Relaxed structures: amorphous SiO2/HfO2 with an oxide layer of 50% B and 50% Pb

Each slab has the added oxide between SiO2 below and HfO2 above. Learned potentials melted, quenched and relaxed it. DFT then relaxed only its middle, for up to 12 steps.

A slab (B4Hf24O106Pb4Si24), relaxed in r2SCAN:
162
Lattice="10.5 0 0 0 10.5 0 0 0 29" pbc="T T F"
O 4.016 4.548 5.221
O 1.372 5.433 5.34
O 9.2 5.596 5.293
O 5.059 8.904 5.301
O 6.581 5.103 5.427
O 3.246 7.139 5.4
O 7.426 7.683 5.466
O 7.062 10.428 5.539
O 5.934 2.507 5.584
O 8.515 2.015 5.688
O 2.529 9.743 5.679
Si 2.9 5.617 5.808
O 0.161 3.307 5.86
Si 5.436 4.038 5.892
Si 7.759 6.128 5.875
O 0.315 0.647 5.99
Si 0.003 4.905 6.014
Si 3.629 8.592 5.972
Si 6.535 8.962 5.967
Si 7.073 1.446 6.118
Si 9.963 1.967 6.39
Si 1.467 10.311 6.763
O 2.956 5.472 7.433
O 5.168 4.098 7.507
O 7.894 6.068 7.486
O 0.84 8.974 7.482
O 10.377 5.223 7.613
O 3.792 8.636 7.608
O 6.391 8.9 7.606
O 7.075 1.338 7.737
O 2.117 0.875 7.837
O 9.82 1.981 8.01
O 5.305 6.587 7.967
Si 4.356 5.309 8.232
O 4.625 1.343 8.316
Si 5.158 8.145 8.349
O 8.978 9.973 8.27
Si 8.515 1.009 8.533
Si 9.157 5.873 8.465
Si 3.2 1.659 8.607
Si 10.178 8.908 8.66
O 9.627 7.416 8.799
O 2.596 2.761 9.611
O 4.075 4.949 9.799
O 8.887 5.004 9.754
O 4.977 8.431 9.927
O 8.361 1.489 10.049
Pb 7.263 3.607 10.041
O 0.307 9.484 10.043
Si 3.559 3.65 10.614
O 4.832 2.704 10.975
Pb 10.291 2.192 11.159
B 10.222 9.605 11.311
Si 5.259 9 11.421
O 4.792 0.071 11.547
O 6.848 8.916 11.622
O 9.448 8.524 11.723
O 2.766 3.909 11.997
O 10.4 0.203 12.052
Si 4.888 1.558 12.134
O 8.416 3.196 12.077
O 4.459 8.138 12.555
Si 8.089 8.514 12.59
O 6.306 1.801 12.91
O 3.574 1.9 13.039
B 2.759 3.038 13.098
O 7.83 6.972 13.112
Si 7.381 3.06 13.273
O 6.58 4.493 13.353
O 8.172 9.582 13.801
O 1.947 3.22 14.143
Si 6.989 5.933 14.061
Si 4.801 8.096 14.176
O 5.537 9.496 14.439
O 5.638 6.737 14.473
O 7.992 2.487 14.673
Hf 6.935 0.35 14.837
O 1.834 6.24 14.871
O 3.531 8.161 15.2
Pb 2.89 0.298 15.343
O 7.926 5.501 15.301
O 5.257 1.474 15.41
O 4.131 3.932 15.671
Hf 2.14 4.458 15.75
Pb 9.414 7.836 15.699
Si 2.223 7.428 15.909
O 1.149 8.659 16.113
O 0.043 4.439 16.177
Si 5.102 2.816 16.318
Hf 8.529 3.843 16.358
O 7.616 10.188 16.46
O 6.609 3.222 16.887
O 1.933 0.811 17.212
O 2.424 6.549 17.271
O 4.479 2.331 17.73
O 2.056 3.65 17.672
O 9.492 2.697 17.832
O 9.585 8.185 17.843
O 8.711 5.103 18.041
O 6.204 8.249 18.193
Hf 0.738 9.86 18.196
Hf 0.273 4.371 18.308
O 2.698 8.957 18.364
O 9.362 0.091 18.498
Hf 7.411 9.889 18.455
O 6.318 4.981 18.759
Hf 2.686 2.03 18.95
Hf 5.94 2.95 19.135
O 3.859 0.385 19.212
O 7.112 1.238 19.188
B 7.719 4.977 19.152
B 3.652 9.581 19.177
O 0.653 6.085 19.309
Hf 2.482 7.105 19.363
O 0.955 0.917 19.491
O 4.091 6.125 19.509
Hf 9.51 1.767 19.616
Hf 5.881 6.95 19.625
Hf 9.503 7.348 19.648
O 0.546 3.282 19.918
O 7.9 3.658 19.882
O 7.842 6.199 19.924
O 0.693 8.611 19.916
O 4.153 3.147 19.985
O 4.252 8.632 19.989
O 7.974 8.751 20.022
O 2.49 5.094 21.593
O 5.991 5.095 21.592
O 9.49 5.094 21.591
O 2.488 10.346 21.604
O 5.991 10.345 21.602
O 9.488 10.345 21.607
O 2.49 2.565 21.791
O 5.987 2.566 21.792
O 9.488 2.567 21.793
O 2.49 7.82 21.797
O 5.988 7.819 21.796
O 9.489 7.819 21.797
Hf 0.739 3.68 22.074
Hf 4.239 3.679 22.076
Hf 7.738 3.681 22.074
Hf 0.739 8.933 22.089
Hf 4.24 8.932 22.087
Hf 7.739 8.933 22.087
Hf 2.489 1.096 23.186
Hf 5.988 1.094 23.186
Hf 9.487 1.098 23.188
Hf 2.489 6.341 23.179
Hf 5.988 6.341 23.179
Hf 9.488 6.34 23.179
O 0.738 5.045 23.549
O 4.24 5.045 23.549
O 7.741 5.046 23.549
O 0.739 2.242 23.603
O 4.237 2.24 23.607
O 7.737 2.242 23.605
O 0.739 7.486 23.608
O 4.237 7.486 23.608
O 7.737 7.486 23.607
O 0.74 10.3 23.564
O 4.243 10.298 23.561
O 7.737 10.299 23.563

A slab (B4Hf24O106Pb4Si24), relaxed in r2SCAN:
162
Lattice="10.5 0 0 0 10.5 0 0 0 29" pbc="T T F"
O 6.726 3.791 5.142
O 4.233 2.712 5.212
O 1.91 1.123 5.601
O 9.252 4.657 5.638
Si 5.255 3.833 5.827
O 4.84 5.424 5.806
O 0.233 6.815 5.955
O 0.331 9.541 5.977
Si 3.357 1.663 6.128
Si 7.985 3.82 6.17
O 4.16 0.255 6.356
O 8.543 8.26 6.43
O 8.288 2.269 6.488
Si 10.364 5.351 6.593
Si 10.164 8.204 6.59
Si 1.011 0.326 6.703
O 1.026 4.237 6.736
O 6.202 9.382 6.829
O 4.175 7.852 6.962
Si 4.406 6.244 7.171
Si 4.647 9.438 7.209
O 10.489 1.35 7.408
O 2.946 2.609 7.409
O 5.408 3.419 7.423
Si 7.622 9.087 7.483
O 7.623 4.59 7.56
O 3.037 5.492 7.562
Si 8.918 1.454 7.726
Si 2.288 4.052 7.737
O 8.337 10.475 7.82
O 1.908 10.267 7.927
O 9.9 5.67 8.125
O 10.433 8.205 8.204
Si 6.268 4.406 8.413
O 5.475 5.844 8.38
O 4.267 9.809 8.75
O 7.386 8.302 8.868
O 8.599 2.178 9.124
Si 10.288 6.881 9.131
Si 2.749 10.129 9.317
O 2.077 4.026 9.361
O 6.376 3.772 9.881
O 1.144 6.428 9.894
O 1.885 9.023 10.114
O 9.226 7.305 10.258
Si 8.212 8.573 10.279
O 8.945 10.059 10.341
O 2.99 0.824 10.436
Si 8.697 1.209 10.506
Si 1.81 5.103 10.551
O 8.793 4.283 10.842
O 6.83 6.058 10.902
Si 7.232 4.522 11.072
O 9.982 1.936 11.23
O 7.389 1.278 11.393
O 3.108 5.603 11.437
O 0.725 4.437 11.545
Si 9.91 3.497 11.742
O 7.346 8.415 11.677
Si 1.551 8.837 11.707
Pb 5.458 2.072 11.777
Si 2.534 0.998 12.031
O 2.917 8.138 12.22
O 0.218 8.158 12.241
Si 6.782 6.96 12.257
O 1.397 10.37 12.284
O 2.198 2.494 12.409
O 6.683 3.909 12.454
Si 3.603 6.731 12.543
O 5.202 6.984 12.66
O 3.746 0.495 13.064
O 9.493 3.563 13.28
O 7.75 6.296 13.373
Pb 9.367 9.985 13.477
Pb 10.204 6.453 13.688
O 3.032 6.262 13.992
Pb 1.588 3.302 14.401
Hf 7.653 4.109 14.367
Si 3.434 0.387 14.709
O 7.297 2.22 14.688
O 9.63 8.179 14.883
O 2.936 9.362 15.009
O 2.301 1.425 15.142
O 7.801 9.968 15.107
O 5.98 4.683 15.316
O 4.852 0.598 15.439
B 3.273 6.319 15.353
O 9.083 4.635 15.661
O 3.717 5.181 15.939
Hf 6.681 0.892 15.989
B 4.868 4.415 16.027
O 2.917 7.338 16.178
B 2.701 8.7 16.176
Hf 8.516 8.552 16.485
O 4.72 3.329 16.85
O 2.302 9.316 17.331
O 8.387 6.659 17.421
O 9.878 9.548 17.4
O 6.95 9.678 17.369
Hf 9.737 4.811 17.473
O 6.91 2.1 17.631
O 0.79 6.001 17.607
O 0.152 3.022 17.736
O 5.584 6.331 18.169
Hf 4.558 2.94 18.733
O 4.583 9.798 18.835
O 3.054 1.491 18.874
O 2.963 4.156 19.014
O 8.364 4.504 18.996
B 4.855 7.136 18.978
Hf 7.377 6.375 19.122
O 3.522 7.255 19.134
Hf 2.745 9.939 19.118
Hf 1.401 2.728 19.211
Hf 1.821 6.136 19.246
Hf 9.808 9.629 19.315
Hf 6.558 9.841 19.269
Hf 7.598 2.55 19.383
O 8.234 8.326 19.42
O 8.401 0.64 19.484
O 5.912 4.045 19.749
O 0.706 0.741 19.757
O 5.873 1.271 19.833
O 5.783 7.847 19.83
O 0.749 8.053 19.773
O 0.603 4.535 19.884
O 1.926 2.695 21.455
O 7.176 2.698 21.454
O 1.924 6.186 21.456
O 7.175 6.188 21.456
O 1.922 9.686 21.452
O 7.172 9.691 21.45
O 9.897 2.689 21.648
O 4.644 9.684 21.648
O 9.895 9.69 21.643
O 4.649 2.688 21.655
O 4.646 6.186 21.655
O 9.896 6.188 21.652
Hf 0.51 0.939 21.934
Hf 5.758 0.936 21.936
Hf 0.513 4.439 21.939
Hf 5.763 4.438 21.942
Hf 0.509 7.938 21.935
Hf 5.758 7.936 21.938
Hf 3.174 2.685 23.042
Hf 8.424 2.687 23.038
Hf 3.173 6.183 23.043
Hf 8.424 6.188 23.041
Hf 3.171 9.682 23.039
Hf 8.423 9.688 23.034
O 1.876 0.94 23.408
O 7.127 0.942 23.408
O 1.879 4.438 23.416
O 7.13 4.441 23.418
O 1.876 7.935 23.411
O 7.128 7.943 23.409
O 4.316 0.93 23.461
O 9.569 0.936 23.459
O 4.322 4.434 23.468
O 9.572 4.437 23.462
O 4.317 7.935 23.466
O 9.569 7.941 23.46

A slab (B4Hf24O106Pb4Si24), relaxed in r2SCAN:
162
Lattice="10.5 0 0 0 10.5 0 0 0 30" pbc="T T F"
O 2.177 1.953 5.346
O 4.917 3.121 5.608
O 10.025 1.533 5.764
O 7.594 2.522 5.86
O 1.139 9.95 5.866
O 7.888 10.375 5.993
Si 1.027 1.058 6.124
Si 3.613 2.255 6.119
O 4.228 0.771 6.293
Si 8.544 1.323 6.408
Si 6.32 3.353 6.445
O 7.317 7.693 6.39
O 6.665 4.953 6.452
O 0.892 7.412 6.604
O 9.104 5.886 6.725
O 3.289 8.769 6.744
O 0.946 4.78 6.947
Si 1.653 8.799 6.913
Si 7.544 6.204 7.032
Si 7.343 9.203 6.993
Si 0.102 6.146 7.254
Si 4.272 9.977 7.262
O 3.107 3.1 7.419
O 5.803 9.532 7.385
O 1.308 1.248 7.729
O 6.145 2.661 7.923
Si 2.081 4.221 7.954
O 8.712 1.345 8.053
O 3.034 5.487 8.31
O 8.376 9.32 8.273
O 1.35 9.315 8.454
O 3.615 0.023 8.647
O 7.179 6.339 8.611
Si 2.012 0.276 8.841
O 10.498 6.438 8.834
Si 8.544 0.18 9.177
O 5.241 4.566 9.173
Si 5.868 3.125 9.425
O 1.437 3.782 9.374
Si 4.026 5.511 9.557
O 4.711 6.949 9.726
Si 6.331 6.85 9.882
O 9.801 0.277 10.224
O 7.257 3.366 10.195
O 6.719 8.351 10.181
O 7.304 0.251 10.259
O 1.953 0.985 10.261
O 4.874 2.228 10.313
Si 10.202 6.229 10.405
O 9.118 5.061 10.618
Si 1.825 4.357 10.851
O 3.357 4.886 10.887
O 6.689 5.874 11.125
O 9.781 7.589 11.139
Si 6.476 9.612 11.125
Si 7.689 4.598 11.154
O 0.996 5.683 11.194
O 5.016 10.285 11.258
Si 4.87 1.34 11.675
Si 1.95 1.579 11.756
Si 9.77 0.487 11.863
O 1.574 3.152 11.866
O 8.746 1.665 12.244
O 3.425 1.441 12.405
O 0.747 0.796 12.473
O 6.086 1.811 12.639
O 7.659 3.996 12.645
O 6.721 9.077 12.634
O 9.321 9.643 12.585
Si 9.582 8.07 12.685
Si 7.547 2.407 13.038
O 8.259 7.372 13.306
B 6.997 7.93 13.377
O 0.327 7.67 13.612
O 6.093 7.344 14.174
Pb 3.736 7.825 14.272
O 7.826 2.44 14.605
B 0.537 7.673 15.012
Pb 9.101 4.891 15.25
O 9.029 0.559 15.423
B 8.83 1.882 15.434
O 1.646 6.97 15.394
O 10.244 8.378 15.848
O 4.193 6.288 15.885
O 4.701 8.926 16.047
O 9.547 2.818 16.114
Hf 6.034 7.178 16.339
O 5.578 1.752 16.468
O 7.404 5.664 16.467
O 7.26 8.796 16.467
Hf 2.479 5.683 16.883
Pb 2.179 9.704 16.876
Hf 9.075 9.727 16.913
Hf 5.763 10.362 17.056
O 0.377 5.285 17.168
O 3.046 3.81 17.335
O 0.281 0.29 17.672
O 7.612 0.455 17.79
O 3.815 0.569 17.782
Hf 4.597 2.626 17.915
Pb 0.339 2.725 18.112
B 9.878 5.49 18.097
O 5.933 3.942 18.433
O 9.286 6.687 18.412
O 2.491 6.819 18.369
O 5.971 6.884 18.364
O 9.16 4.372 18.51
Hf 7.281 5.242 18.552
O 9.196 9.296 19.032
O 5.671 9.618 19.032
O 2.151 9.354 19.085
O 5.269 1.666 19.698
Hf 3.82 0.039 19.799
Hf 0.442 10.442 19.79
Hf 7.561 10.419 19.751
O 2.103 1.345 19.91
O 9.231 1.304 19.927
Hf 2.223 7.417 20.268
Hf 9.299 7.499 20.312
Hf 5.585 7.552 20.31
O 7.394 5.942 20.454
O 0.441 6.071 20.501
O 3.951 6.114 20.546
O 7.428 8.543 20.634
O 0.437 8.628 20.738
O 3.93 8.666 20.684
O 0.393 3.32 21.358
O 7.412 3.313 21.372
O 3.874 3.352 21.395
O 7.275 0.779 21.595
O 0.409 0.789 21.686
O 3.918 0.828 21.675
Hf 2.144 2.344 21.843
Hf 9.163 2.329 21.82
Hf 5.624 2.369 21.794
O 2.139 6.775 22.245
O 5.641 6.774 22.24
O 9.154 6.771 22.244
Hf 0.411 5.237 22.444
Hf 3.911 5.241 22.442
Hf 7.416 5.239 22.442
O 9.16 4.248 22.949
O 2.16 4.252 22.941
O 5.661 4.255 22.939
O 2.144 9.345 22.922
O 5.65 9.347 22.91
O 9.144 9.341 22.925
Hf 0.39 10.444 23.469
Hf 3.891 10.447 23.459
Hf 7.393 10.446 23.471
O 2.15 1.282 23.624
O 5.649 1.282 23.626
O 9.151 1.278 23.642
Hf 5.648 7.683 24.046
Hf 2.147 7.678 24.051
Hf 9.15 7.674 24.052
O 0.401 6.423 24.189
O 3.9 6.427 24.183
O 7.401 6.429 24.18
O 0.396 8.864 24.771
O 3.903 8.868 24.762
O 7.39 8.867 24.771

A slab (B4Hf24O106Pb4Si24), relaxed in r2SCAN:
162
Lattice="10.5 0 0 0 10.5 0 0 0 29" pbc="T T F"
O 7.251 0.693 5.233
O 4.544 0.043 5.317
O 0.292 7.362 5.264
O 9.718 9.804 5.349
O 1.915 9.595 5.389
O 3.735 7.748 5.458
O 5.562 2.706 5.707
O 0.119 4.393 5.682
Si 0.486 8.895 5.834
Si 3.477 9.357 5.839
Si 5.759 1.071 5.87
Si 8.717 0.44 5.965
O 9.642 1.796 5.964
O 4.323 5.068 5.964
Si 0.344 5.976 6.161
Si 3.5 6.407 6.42
Si 5.507 4.121 6.579
O 1.92 6.02 6.638
Si 10.071 3.192 6.676
O 6.832 5.11 6.711
O 9.479 6.137 7.09
O 8.721 3.647 7.441
O 8.28 10.356 7.437
O 5.866 0.78 7.467
O 0.529 8.757 7.468
O 3.595 9.379 7.468
Si 8.234 5.179 7.578
O 4.152 6.838 7.847
O 0.654 3.058 7.892
O 6.113 8.684 7.853
O 5.189 3.599 8.087
Si 6.819 10.139 8.12
Si 4.563 8.34 8.272
O 0.574 0.648 8.464
Si 0.458 9.596 8.84
Si 0.314 2.109 9.171
O 7.898 5.411 9.155
O 6.872 2.541 9.609
Si 5.423 3.218 9.594
O 7.016 10.169 9.714
O 9.339 1.878 9.807
O 4.458 8.555 9.847
O 9.784 9.02 9.781
O 1.808 9.43 9.804
O 4.421 2.072 10.154
O 1.156 2.853 10.311
O 5.239 4.551 10.508
Si 8.044 2.28 10.672
Si 8.216 5.25 10.752
O 9.595 5.895 11.076
Si 2.022 9.925 11.334
Si 7.181 10.066 11.313
O 8.219 3.724 11.372
Si 4.541 8.457 11.437
Si 9.933 8.885 11.407
O 2.706 0.845 11.622
Si 3.72 2.073 11.603
O 1.302 5.36 11.644
O 7.061 6.032 11.591
O 7.584 1.107 11.725
Si 1.395 3.739 11.674
Si 5.532 5.548 11.741
O 3.005 3.485 11.872
O 4.681 6.91 11.872
O 8.391 9.121 11.867
O 5.781 9.434 11.922
O 0.502 10.04 11.934
O 0.262 7.621 11.994
B 0.102 6.088 12.08
O 3.101 8.915 12.059
O 4.803 2.059 12.861
O 0.594 3.081 12.895
O 5.341 4.755 13.15
O 10.346 5.847 13.527
Si 4.833 3.346 13.858
Pb 0.823 7.796 14.331
O 3.457 3.735 14.625
O 9.345 9.751 14.724
Pb 0.949 4.064 14.76
O 1.076 0.015 15.113
B 10.23 0.221 15.124
O 5.908 3.359 15.106
Pb 7.781 4.958 15.058
Pb 4.43 9.682 15.302
O 3.007 6.465 15.622
O 6.125 0.757 15.718
O 9.624 1.292 15.792
Hf 4.423 5.167 15.884
O 6.136 6.186 15.87
Hf 7.855 10.409 16.057
B 1.664 10.219 16.421
O 2.964 0.401 16.519
O 7.254 8.719 16.672
O 1.709 8.785 16.69
O 7.685 3.855 17.09
Hf 6.202 2.336 17.229
O 4.328 3.457 17.282
O 4.477 8.554 17.261
O 0.84 0.307 17.516
O 1.126 5.791 17.533
O 1.155 2.913 17.615
Hf 2.597 7.149 17.602
O 7.881 1.149 17.662
O 4.428 6.034 17.746
Hf 6.247 7.42 17.819
Hf 9.87 1.807 17.917
Hf 2.909 1.904 18.007
O 8.273 6.571 18.023
O 4.912 1.028 18.285
B 9.396 7.005 18.722
O 10 8.208 18.723
Hf 7.917 4.633 19.013
Hf 4.355 9.69 19.036
O 6.25 3.359 19.124
O 9.634 3.484 19.053
Hf 1.087 4.527 19.051
Hf 4.506 4.576 19.186
O 2.618 8.561 19.172
Hf 0.857 9.627 19.187
O 6.006 8.688 19.299
O 2.857 3.368 19.434
O 2.638 0.604 19.522
O 6.252 5.905 19.496
O 10.001 0.7 19.551
O 2.718 5.891 19.563
O 9.82 5.971 19.572
O 1 4.763 21.218
O 4.499 4.761 21.216
O 7.997 4.763 21.219
O 1.001 10.014 21.215
O 4.498 10.01 21.217
O 7.997 10.013 21.214
O 1 2.04 21.411
O 4.498 2.037 21.412
O 7.998 2.039 21.41
O 0.998 7.288 21.41
O 4.498 7.285 21.411
O 7.998 7.288 21.411
Hf 2.748 0.922 21.702
Hf 6.248 0.922 21.702
Hf 9.748 0.925 21.698
Hf 2.747 6.172 21.7
Hf 6.247 6.172 21.702
Hf 9.747 6.173 21.702
Hf 1 3.508 22.802
Hf 4.499 3.507 22.8
Hf 7.999 3.508 22.802
Hf 0.999 8.758 22.798
Hf 4.499 8.756 22.8
Hf 7.999 8.758 22.798
O 2.749 2.358 23.229
O 6.249 2.358 23.228
O 9.748 2.36 23.226
O 2.749 4.799 23.173
O 6.246 4.799 23.174
O 9.748 4.801 23.175
O 2.748 7.608 23.225
O 6.249 7.608 23.227
O 9.748 7.611 23.226
O 2.748 10.049 23.174
O 6.249 10.049 23.173
O 9.748 10.051 23.168

A slab (B4Hf24O106Pb4Si24), relaxed in r2SCAN:
162
Lattice="10.5 0 0 0 10.5 0 0 0 29" pbc="T T F"
O 6.674 5.241 5.146
O 9.338 4.465 5.286
O 5.724 2.921 5.39
O 8.583 6.984 5.375
O 5.652 0.36 5.519
O 3.814 4.537 5.601
O 0.122 8.522 5.617
O 7.84 9.416 5.614
O 0.932 2.723 5.662
Si 5.435 4.437 5.844
Si 8.158 5.497 5.775
O 5.369 8.294 5.766
O 1.144 0.239 5.86
O 3.397 1.702 5.953
O 3.029 6.829 5.982
Si 9.041 8.372 6.031
Si 5.002 1.686 6.136
Si 0.051 3.935 6.24
Si 6.322 9.556 6.179
Si 1.845 1.586 6.363
O 1.177 5.092 6.462
O 2.973 9.179 6.507
Si 1.333 9.261 6.464
Si 2.759 5.348 6.563
Si 4.019 7.942 6.598
O 5.596 4.886 7.407
O 8.157 5.403 7.403
O 9.838 3.473 7.635
O 5.412 1.902 7.681
O 8.956 8.503 7.653
O 6.14 9.698 7.797
O 1.737 1.59 7.982
O 4.577 7.365 8.034
O 0.969 8.95 8.021
O 3.217 5.222 8.146
Si 8.679 4.283 8.453
Si 4.744 5.787 8.46
O 9.903 0.354 8.715
Si 9.995 9.21 8.666
O 7.448 3.324 8.911
Si 6.185 2.331 9.018
Si 0.793 1.132 9.22
Si 5.818 10.015 9.344
O 6.578 0.918 9.72
O 9.306 4.956 9.745
O 4.253 10.184 9.794
O 5.02 3.082 9.855
O 5.352 5.779 9.927
O 9.719 8.596 10.113
O 1.679 0.161 10.165
O 0.507 2.42 10.153
O 6.442 8.804 10.207
O 2.626 8.234 10.688
Si 2.924 9.776 10.672
Si 4.439 3.14 11.342
Si 1.196 3.278 11.34
O 2.833 3.258 11.321
O 0.677 4.797 11.285
Si 9.362 5.163 11.379
O 7.612 5.373 11.429
Si 6.073 5.651 11.389
Pb 2.643 6.349 11.74
Si 9.548 8.248 11.686
Si 6.499 8.544 11.798
O 9.771 6.67 11.899
O 4.927 1.79 12.089
O 5.176 4.422 12.081
O 5.78 7.099 12.119
O 8.045 8.6 12.233
O 3.151 10.302 12.302
O 0.125 9.093 12.523
O 9.198 4.006 12.603
O 5.699 9.726 12.566
O 0.709 2.696 12.791
Si 4.594 0.381 12.876
B 10.056 3.23 13.342
O 2.407 7.455 13.675
Hf 1.377 9.354 14.009
Pb 6.635 2.596 14.097
O 4.762 0.849 14.392
O 9.764 2.948 14.644
O 0.858 0.492 14.944
B 3.072 7.578 14.889
O 5.282 3.862 15.182
O 3.159 8.964 15.188
O 0.316 8.315 15.324
O 3.433 6.596 15.72
Hf 0.409 2.026 16.003
Pb 5.007 9.886 16.175
O 2.218 2.534 16.348
B 5.831 3.802 16.399
O 7.109 3.3 16.576
B 0.434 8.144 16.633
O 1.427 7.462 17.305
Pb 8.735 6.173 17.358
O 10.111 3.829 17.537
O 5.036 4.187 17.524
O 9.981 8.567 17.554
O 9.963 1.121 17.657
O 4.532 1.169 17.703
O 7.372 0.868 17.799
Hf 3.243 6.537 17.755
O 4.532 8.056 17.8
Hf 3.341 2.824 17.914
O 7.381 7.95 18.129
Hf 8.369 2.744 18.171
O 2.388 4.692 18.205
Hf 8.387 9.716 18.322
O 7.685 4.777 18.684
O 1.696 9.851 19.093
O 1.809 2.466 19.207
Hf 0.625 4.342 19.21
Hf 5.764 0.943 19.341
Hf 0.842 8.051 19.339
Hf 0.61 0.894 19.417
Hf 5.915 4.369 19.446
Hf 5.71 8.174 19.37
O 10.127 6.189 19.458
O 2.383 6.949 19.547
O 7.006 2.591 19.64
O 4.995 6.198 19.667
O 7.008 9.813 19.746
O 4.497 2.805 19.802
O 9.766 2.763 19.848
O 4.555 9.797 19.89
O 9.695 9.801 19.863
O 0.464 1.012 21.494
O 5.712 1.003 21.489
O 0.457 4.521 21.491
O 5.706 4.507 21.484
O 0.465 8.026 21.501
O 5.714 8.002 21.492
O 3.183 1.01 21.686
O 8.433 1.011 21.69
O 3.177 4.51 21.677
O 8.429 4.516 21.684
O 3.183 8.012 21.689
O 8.435 8.015 21.696
Hf 4.293 2.761 21.966
Hf 9.543 2.765 21.971
Hf 4.297 6.259 21.968
Hf 9.547 6.265 21.98
Hf 4.298 9.76 21.973
Hf 9.551 9.765 21.985
Hf 1.71 1.014 23.079
Hf 6.959 1.008 23.077
Hf 1.709 4.513 23.074
Hf 6.955 4.509 23.072
Hf 1.715 8.015 23.084
Hf 6.96 8.007 23.081
O 0.409 2.772 23.445
O 5.658 2.76 23.443
O 5.662 6.252 23.446
O 2.853 2.764 23.496
O 8.1 2.761 23.496
O 0.416 6.269 23.454
O 2.859 6.259 23.495
O 8.105 6.258 23.505
O 0.415 9.773 23.465
O 2.858 9.765 23.501
O 5.663 9.756 23.45
O 8.105 9.761 23.507

A slab (B4Hf24O106Pb4Si24), relaxed in r2SCAN:
162
Lattice="10.5 0 0 0 10.5 0 0 0 29" pbc="T T F"
O 9.456 5.36 5.188
O 6.75 5.894 5.209
O 4.896 7.964 5.183
O 4.37 0.25 5.484
O 0.571 7.324 5.484
O 1.628 4.806 5.57
O 4.18 5.397 5.641
O 2.514 9.02 5.585
Si 5.356 6.507 5.803
O 3.513 2.834 5.929
Si 0.357 5.767 5.923
Si 4.083 9.208 5.908
O 0.042 10.028 5.938
O 6.089 2.103 5.95
Si 8.049 5.33 6.014
Si 1.043 8.726 6.144
Si 3.06 4.377 6.242
Si 4.574 1.642 6.302
O 7.927 3.803 6.523
O 8.487 1.21 6.72
Si 7.349 2.369 6.931
Si 9.803 0.37 7.142
O 8.207 6.273 7.335
O 5.62 6.753 7.385
O 0.142 5.611 7.544
O 4.476 9.098 7.489
O 1.114 8.47 7.737
O 0.369 1.413 7.846
O 4.504 1.344 7.906
O 2.906 4.525 7.866
Si 4.758 7.742 8.322
O 9.441 9.755 8.271
Si 9.351 6.058 8.449
O 6.78 2.412 8.467
O 3.315 7.041 8.489
Si 0.017 8.71 8.894
Si 5.495 1.668 9.15
Si 2.941 5.593 9.082
O 9.673 7.401 9.271
Si 0.355 1.79 9.413
O 8.849 5.024 9.587
O 5.492 7.957 9.736
O 0.259 3.362 9.77
O 6.13 0.446 10.03
O 1.593 5.849 9.953
O 9.512 1.127 10.07
O 1.644 1.252 10.228
O 4.598 2.478 10.227
O 4.077 5.168 10.156
O 0.872 9.184 10.166
Si 9.676 4.179 10.683
O 3.382 8.538 11.097
Si 4.944 8.112 11.259
Si 1.818 8.811 11.426
O 8.718 3.141 11.506
Si 6.361 0.254 11.636
Si 9.136 1.56 11.585
Si 1.31 5.955 11.563
Si 4.387 2.462 11.841
O 10.453 5.103 11.771
Si 4.149 5.319 11.778
Si 1.608 1.16 11.858
O 5.873 9.24 11.981
O 7.904 0.619 12.078
O 4.989 6.689 12.064
O 1.138 7.487 12.06
O 2.869 2.081 12.309
O 2.616 5.377 12.326
O 5.409 1.33 12.422
O 0.084 1.523 12.383
O 4.782 3.948 12.374
O 1.835 10.132 12.364
O 1.321 3.192 14.883
O 6.463 9.993 15.049
B 0.038 3.449 15.201
O 10.216 4.832 15.212
Pb 1.295 0.652 15.448
O 2.464 6.927 15.361
O 9.768 10.215 15.352
Pb 4.826 1.107 15.498
B 5.779 8.865 15.557
O 9.645 2.55 15.739
Pb 7.913 4.5 15.66
O 6.433 7.721 15.81
O 6.89 2.143 15.949
O 3.552 4.37 15.949
Hf 1.714 5.155 15.928
Hf 8.076 0.384 16.003
O 4.475 9.087 15.97
Pb 10.077 8.097 16.761
B 4.022 3.638 16.944
Hf 3.099 7.847 17.014
O 1.596 9.219 17.099
O 8.007 9.294 17.335
O 3.37 2.51 17.46
O 1.022 1.164 17.621
O 5.223 3.942 17.553
O 1.013 4.028 17.582
O 8.169 6.29 17.605
O 1.707 6.405 17.642
O 5.404 0.841 17.666
O 8.361 3.716 17.753
O 4.802 6.823 17.848
Hf 6.717 7.6 17.84
O 8.447 1.205 17.859
Hf 10.133 2.583 18.122
Hf 6.685 2.49 18.171
B 3.215 2.549 18.841
O 10.143 9.18 18.948
O 3.291 9.279 18.924
Hf 1.364 10.246 18.986
Hf 8.414 5.129 19.318
Hf 1.302 5.239 19.293
Hf 4.863 5.285 19.298
O 6.529 9.104 19.295
Hf 8.449 10.24 19.287
Hf 4.943 10.314 19.315
O 3.189 3.789 19.409
O 3.161 1.375 19.587
O 6.61 3.944 19.579
O 10.099 3.857 19.649
O 10.129 1.129 19.741
O 10.133 6.374 19.718
O 6.639 6.457 19.703
O 6.69 1.188 19.783
O 3.123 6.276 19.828
O 1.388 0.021 21.393
O 4.898 0.021 21.395
O 8.389 0.02 21.398
O 1.388 5.272 21.394
O 4.895 5.272 21.396
O 8.389 5.269 21.397
O 1.387 2.545 21.586
O 4.89 2.546 21.588
O 8.387 2.545 21.594
O 1.39 7.796 21.586
O 4.892 7.796 21.589
O 8.39 7.795 21.591
Hf 3.14 1.432 21.877
Hf 6.639 1.429 21.883
Hf 10.137 1.43 21.88
Hf 3.14 6.682 21.877
Hf 6.641 6.679 21.881
Hf 10.139 6.681 21.879
Hf 1.389 4.016 22.975
Hf 4.89 4.016 22.978
Hf 8.388 4.015 22.981
Hf 1.391 9.266 22.976
Hf 4.893 9.266 22.978
Hf 8.392 9.265 22.98
O 3.141 0.058 23.346
O 3.138 5.308 23.347
O 6.64 0.056 23.356
O 10.14 0.058 23.353
O 3.137 2.868 23.401
O 6.636 2.865 23.408
O 10.14 2.868 23.405
O 6.639 5.306 23.355
O 10.138 5.308 23.352
O 3.14 8.118 23.403
O 6.641 8.115 23.407
O 10.143 8.117 23.404
